Relaxed structures: KTiF2Cl2

In KTiF2Cl2, a fraction x of the Cl atoms was replaced by Br. Every composition used one cell of 12 atoms with 4 of these sites, and the atoms and the lattice relaxed.

K2Ti2F4BrCl3 (I4mm), spin-polarized, relaxed in PBEsol:
{"group": "I4mm", "cell": {"a": 5.52, "c": 16.604}, "sites": [["Br", "2a", 0, 0, 0.0992], ["Cl", "2a", 0, 0, 0.3994], ["Cl", "2a", 0, 0, 0.6043], ["Cl", "2a", 0, 0, 0.8958], ["F", "8c", 0.2499, 0.2499, 0.752], ["K", "4b", 0, 0.5, 0.495], ["Ti", "2a", 0, 0, 0.2537], ["Ti", "2a", 0, 0, 0.7497]]}

KTiF2BrCl (I4/mmm), spin-polarized, relaxed in PBEsol:
{"group": "I4/mmm", "cell": {"a": 5.532, "c": 16.91}, "sites": [["Br", "4e", 0, 0, 0.3484], ["Cl", "4e", 0, 0, 0.1433], ["F", "8h", 0.2499, 0.2499, 0], ["K", "4d", 0, 0.5, 0.25], ["Ti", "2a", 0, 0, 0], ["Ti", "2b", 0, 0, 0.5]]}

K2Ti2F4Br3Cl (I4mm), spin-polarized, relaxed in PBEsol:
{"group": "I4mm", "cell": {"a": 5.538, "c": 17.189}, "sites": [["Br", "2a", 0, 0, 0.1002], ["Br", "2a", 0, 0, 0.3991], ["Br", "2a", 0, 0, 0.6035], ["Cl", "2a", 0, 0, 0.8943], ["F", "8c", 0.2499, 0.2499, 0.7516], ["K", "4b", 0, 0.5, 0.4966], ["Ti", "2a", 0, 0, 0.2497], ["Ti", "2a", 0, 0, 0.7535]]}

KTiF2Br2 (P4/mmm), spin-polarized, relaxed in r2SCAN:
{"group": "P4/mmm", "cell": {"a": 3.942, "c": 8.851}, "sites": [["Br", "2h", 0.5, 0.5, 0.207], ["F", "2e", 0, 0.5, 0.5], ["K", "1a", 0, 0, 0], ["Ti", "1d", 0.5, 0.5, 0.5]]}

KTiF2Br2 (P4/mmm), spin-polarized, relaxed in PBEsol:
{"group": "P4/mmm", "cell": {"a": 3.922, "c": 8.731}, "sites": [["Br", "2h", 0.5, 0.5, 0.2053], ["F", "2e", 0, 0.5, 0.5], ["K", "1a", 0, 0, 0], ["Ti", "1d", 0.5, 0.5, 0.5]]}
